Relaxed structures from a DFT study of acetic acid adsorbed on bare Cu(111)

They can include metastable forms and reference structures, such as a clean host or a free molecule. Learned potentials proposed many of the starting structures, and made any amorphous part.

A slab (C2Cu64H4O2), relaxed in r2SCAN+rVV10 with the first 32 atoms held:
72
Lattice="10.07 0 0 -5.035 8.7209 0 0 0 27" pbc="T T F"
Cu 0 1.454 5
Cu 2.518 1.454 5
Cu 5.035 1.454 5
Cu 7.553 1.454 5
Cu -1.259 3.634 5
Cu 1.259 3.634 5
Cu 3.776 3.634 5
Cu 6.294 3.634 5
Cu -2.518 5.814 5
Cu 0 5.814 5
Cu 2.518 5.814 5
Cu 5.035 5.814 5
Cu -3.776 7.994 5
Cu -1.259 7.994 5
Cu 1.259 7.994 5
Cu 3.776 7.994 5
Cu 1.259 0.727 7.056
Cu 3.776 0.727 7.056
Cu 6.294 0.727 7.056
Cu 8.811 0.727 7.056
Cu 0 2.907 7.056
Cu 2.518 2.907 7.056
Cu 5.035 2.907 7.056
Cu 7.553 2.907 7.056
Cu -1.259 5.087 7.056
Cu 1.259 5.087 7.056
Cu 3.776 5.087 7.056
Cu 6.294 5.087 7.056
Cu -2.518 7.267 7.056
Cu 0 7.267 7.056
Cu 2.518 7.267 7.056
Cu 5.035 7.267 7.056
Cu 2.481 0.021 9.095
Cu 4.996 0.02 9.09
Cu 7.516 0.021 9.094
Cu 10.036 0.021 9.093
Cu 1.223 2.197 9.089
Cu 3.739 2.2 9.092
Cu 6.257 2.2 9.096
Cu 8.775 2.202 9.1
Cu -0.038 4.38 9.085
Cu 2.481 4.399 9.122
Cu 4.999 4.38 9.094
Cu 7.517 4.382 9.098
Cu -1.297 6.565 9.086
Cu 1.238 6.554 9.121
Cu 3.725 6.555 9.127
Cu 6.258 6.563 9.092
Cu -0.045 1.481 11.134
Cu 2.471 1.478 11.126
Cu 4.988 1.479 11.13
Cu 7.506 1.486 11.131
Cu 1.197 3.645 11.102
Cu 3.742 3.641 11.113
Cu -1.304 3.662 11.136
Cu 6.254 3.656 11.127
Cu -2.561 5.841 11.131
Cu -0.069 5.834 11.103
Cu 5.014 5.835 11.109
Cu -3.819 8.021 11.125
Cu -1.306 8.02 11.123
Cu 1.202 8.041 11.111
Cu 3.738 8.044 11.109
Cu 2.462 5.832 11.254
H 0.677 4.801 13.16
O 2.691 6.001 13.308
O 0.872 4.954 14.123
C 1.993 5.635 14.25
C 2.337 5.954 15.666
H 3.372 6.275 15.73
H 1.686 6.764 16.001
H 2.15 5.094 16.306

A slab (C2Cu64H4O2), relaxed in r2SCAN+rVV10 with the first 32 atoms held:
72
Lattice="10.07 0 0 -5.035 8.7209 0 0 0 27" pbc="T T F"
Cu 0 1.454 5
Cu 2.518 1.454 5
Cu 5.035 1.454 5
Cu 7.553 1.454 5
Cu -1.259 3.634 5
Cu 1.259 3.634 5
Cu 3.776 3.634 5
Cu 6.294 3.634 5
Cu -2.518 5.814 5
Cu 0 5.814 5
Cu 2.518 5.814 5
Cu 5.035 5.814 5
Cu -3.776 7.994 5
Cu -1.259 7.994 5
Cu 1.259 7.994 5
Cu 3.776 7.994 5
Cu 1.259 0.727 7.056
Cu 3.776 0.727 7.056
Cu 6.294 0.727 7.056
Cu 8.811 0.727 7.056
Cu 0 2.907 7.056
Cu 2.518 2.907 7.056
Cu 5.035 2.907 7.056
Cu 7.553 2.907 7.056
Cu -1.259 5.087 7.056
Cu 1.259 5.087 7.056
Cu 3.776 5.087 7.056
Cu 6.294 5.087 7.056
Cu -2.518 7.267 7.056
Cu 0 7.267 7.056
Cu 2.518 7.267 7.056
Cu 5.035 7.267 7.056
Cu 2.481 0.023 9.091
Cu 5.013 0.011 9.122
Cu 7.501 0.012 9.121
Cu 10.034 0.023 9.091
Cu 1.222 2.201 9.095
Cu 3.737 2.201 9.087
Cu 6.257 2.203 9.085
Cu 8.779 2.203 9.089
Cu -0.036 4.38 9.093
Cu 2.481 4.38 9.092
Cu 4.999 4.38 9.097
Cu 7.515 4.381 9.1
Cu -1.296 6.562 9.094
Cu 1.221 6.577 9.127
Cu 3.741 6.561 9.094
Cu 6.258 6.562 9.096
Cu -0.044 1.481 11.126
Cu 2.472 1.481 11.124
Cu 4.984 1.502 11.106
Cu 7.512 1.502 11.1
Cu -1.304 3.659 11.134
Cu 1.213 3.657 11.125
Cu 3.731 3.657 11.132
Cu 6.247 3.659 11.136
Cu -2.569 5.838 11.131
Cu -0.063 5.822 11.109
Cu 2.489 5.821 11.109
Cu 4.995 5.837 11.127
Cu -3.822 8.022 11.13
Cu -1.327 8.019 11.113
Cu 3.753 8.02 11.111
Cu 1.214 8.033 11.254
H 6.27 1.368 13.164
O 1.243 7.745 13.307
O 6.314 1.121 14.126
C 1.297 8.53 14.25
H 1.125 7.025 15.736
C 1.423 8.066 15.662
H 2.472 8.158 15.956
H 0.836 8.696 16.327

A slab (Cu64), relaxed in r2SCAN+rVV10 with the first 32 atoms held:
64
Lattice="10.07 0 0 -5.035 8.7209 0 0 0 23" pbc="T T F"
Cu 0 1.454 5
Cu 2.518 1.454 5
Cu 5.035 1.454 5
Cu 7.553 1.454 5
Cu -1.259 3.634 5
Cu 1.259 3.634 5
Cu 3.776 3.634 5
Cu 6.294 3.634 5
Cu -2.518 5.814 5
Cu 0 5.814 5
Cu 2.518 5.814 5
Cu 5.035 5.814 5
Cu -3.776 7.994 5
Cu -1.259 7.994 5
Cu 1.259 7.994 5
Cu 3.776 7.994 5
Cu 1.259 0.727 7.056
Cu 3.776 0.727 7.056
Cu 6.294 0.727 7.056
Cu 8.811 0.727 7.056
Cu 0 2.907 7.056
Cu 2.518 2.907 7.056
Cu 5.035 2.907 7.056
Cu 7.553 2.907 7.056
Cu -1.259 5.087 7.056
Cu 1.259 5.087 7.056
Cu 3.776 5.087 7.056
Cu 6.294 5.087 7.056
Cu -2.518 7.267 7.056
Cu 0 7.267 7.056
Cu 2.518 7.267 7.056
Cu 5.035 7.267 7.056
Cu 2.482 0.02 9.098
Cu 4.999 0.02 9.098
Cu 7.517 0.02 9.099
Cu 10.034 0.02 9.098
Cu 1.223 2.201 9.099
Cu 3.741 2.201 9.099
Cu 6.258 2.201 9.098
Cu 8.776 2.201 9.098
Cu -0.035 4.381 9.099
Cu 2.482 4.381 9.099
Cu 4.999 4.381 9.099
Cu 7.517 4.381 9.098
Cu -1.294 6.561 9.098
Cu 1.223 6.561 9.099
Cu 3.741 6.561 9.099
Cu 6.258 6.561 9.099
Cu -0.045 1.479 11.129
Cu 2.473 1.479 11.129
Cu 4.991 1.479 11.129
Cu 7.508 1.479 11.129
Cu -1.303 3.659 11.13
Cu 1.215 3.659 11.131
Cu 3.732 3.659 11.13
Cu 6.249 3.659 11.129
Cu -2.562 5.839 11.13
Cu -0.044 5.84 11.131
Cu 2.473 5.839 11.131
Cu 4.99 5.839 11.13
Cu -3.82 8.02 11.129
Cu -1.303 8.02 11.129
Cu 1.214 8.019 11.13
Cu 3.732 8.019 11.13

A slab (C2Cu64H4O2), relaxed in rev-vdW-DF2 with the first 32 atoms held:
72
Lattice="10.204 0 0 -5.102 8.8369 0 0 0 27.3591" pbc="T T F"
Cu 0 1.473 5.066
Cu 2.551 1.473 5.066
Cu 5.102 1.473 5.066
Cu 7.653 1.473 5.066
Cu -1.276 3.682 5.066
Cu 1.276 3.682 5.066
Cu 3.826 3.682 5.066
Cu 6.378 3.682 5.066
Cu -2.551 5.891 5.066
Cu 0 5.891 5.066
Cu 2.551 5.891 5.066
Cu 5.102 5.891 5.066
Cu -3.826 8.1 5.066
Cu -1.276 8.1 5.066
Cu 1.276 8.1 5.066
Cu 3.826 8.1 5.066
Cu 1.276 0.737 7.15
Cu 3.826 0.737 7.15
Cu 6.378 0.737 7.15
Cu 8.928 0.737 7.15
Cu 0 2.946 7.15
Cu 2.551 2.946 7.15
Cu 5.102 2.946 7.15
Cu 7.653 2.946 7.15
Cu -1.276 5.155 7.15
Cu 1.276 5.155 7.15
Cu 3.826 5.155 7.15
Cu 6.378 5.155 7.15
Cu -2.551 7.364 7.15
Cu 0 7.364 7.15
Cu 2.552 7.364 7.15
Cu 5.102 7.364 7.15
Cu 2.518 0.02 9.214
Cu 5.066 0.019 9.209
Cu 7.619 0.02 9.212
Cu 10.173 0.019 9.21
Cu 1.243 2.224 9.207
Cu 3.792 2.227 9.21
Cu 6.344 2.228 9.214
Cu 8.895 2.229 9.218
Cu -0.035 4.437 9.203
Cu 5.069 4.437 9.212
Cu 7.62 4.438 9.216
Cu 2.518 4.456 9.241
Cu -1.31 6.65 9.205
Cu 1.258 6.64 9.241
Cu 3.778 6.64 9.246
Cu 6.345 6.648 9.21
Cu 1.219 3.691 11.248
Cu -0.039 1.497 11.281
Cu 2.51 1.495 11.275
Cu 5.061 1.496 11.278
Cu 7.612 1.502 11.279
Cu -1.316 3.707 11.284
Cu 3.797 3.687 11.259
Cu 6.343 3.702 11.276
Cu -2.59 5.916 11.279
Cu -0.063 5.908 11.251
Cu 5.086 5.91 11.255
Cu -3.864 8.125 11.273
Cu -1.317 8.123 11.272
Cu 1.225 8.144 11.259
Cu 3.794 8.148 11.255
Cu 2.5 5.907 11.405
H 0.708 4.858 13.331
O 2.736 6.059 13.503
O 0.912 4.981 14.308
C 2.05 5.651 14.446
C 2.443 5.863 15.876
H 3.32 6.516 15.927
H 2.675 4.891 16.333
H 1.604 6.297 16.435

A slab (C2Cu64H4O2), relaxed in vdW-DF2 with the first 32 atoms held:
72
Lattice="10.6168 0 0 -5.3084 9.1944 0 0 0 28.4661" pbc="T T F"
Cu 0 1.533 5.271
Cu 2.655 1.533 5.271
Cu 5.308 1.533 5.271
Cu 7.963 1.533 5.271
Cu -1.327 3.831 5.271
Cu 1.327 3.831 5.271
Cu 3.981 3.831 5.271
Cu 6.636 3.831 5.271
Cu -2.655 6.13 5.271
Cu 0 6.13 5.271
Cu 2.655 6.13 5.271
Cu 5.308 6.13 5.271
Cu -3.981 8.428 5.271
Cu -1.327 8.428 5.271
Cu 1.327 8.428 5.271
Cu 3.981 8.428 5.271
Cu 1.327 0.766 7.439
Cu 3.981 0.766 7.439
Cu 6.636 0.766 7.439
Cu 9.289 0.766 7.439
Cu 0 3.065 7.439
Cu 2.655 3.065 7.439
Cu 5.308 3.065 7.439
Cu 7.963 3.065 7.439
Cu -1.327 5.363 7.439
Cu 1.327 5.363 7.439
Cu 3.981 5.363 7.439
Cu 6.636 5.363 7.439
Cu -2.655 7.662 7.439
Cu 0 7.662 7.439
Cu 2.655 7.662 7.439
Cu 5.308 7.662 7.439
Cu 2.631 0.014 9.586
Cu 5.282 0.013 9.579
Cu 7.939 0.014 9.582
Cu 10.596 0.013 9.581
Cu 1.305 2.308 9.579
Cu 3.957 2.31 9.58
Cu 6.612 2.312 9.586
Cu 9.266 2.313 9.588
Cu -0.025 4.609 9.574
Cu 2.631 4.628 9.613
Cu 5.286 4.61 9.583
Cu 7.939 4.611 9.587
Cu -1.352 6.913 9.576
Cu 1.318 6.903 9.611
Cu 3.944 6.902 9.619
Cu 6.613 6.911 9.58
Cu -0.022 1.547 11.744
Cu 2.631 1.545 11.74
Cu 5.284 1.545 11.743
Cu 7.938 1.551 11.744
Cu -1.352 3.845 11.747
Cu 1.287 3.83 11.716
Cu 3.97 3.825 11.722
Cu 6.617 3.841 11.742
Cu -2.676 6.145 11.744
Cu -0.047 6.136 11.714
Cu 5.312 6.139 11.717
Cu -4.001 8.443 11.739
Cu -1.351 8.441 11.738
Cu 1.293 8.462 11.721
Cu 3.967 8.466 11.719
Cu 2.623 6.136 11.848
H 0.807 5.087 14.039
O 2.846 6.294 14.166
O 0.995 5.249 14.997
C 2.15 5.947 15.119
C 2.478 6.27 16.558
H 3.497 6.64 16.626
H 1.788 7.038 16.913
H 2.345 5.389 17.186
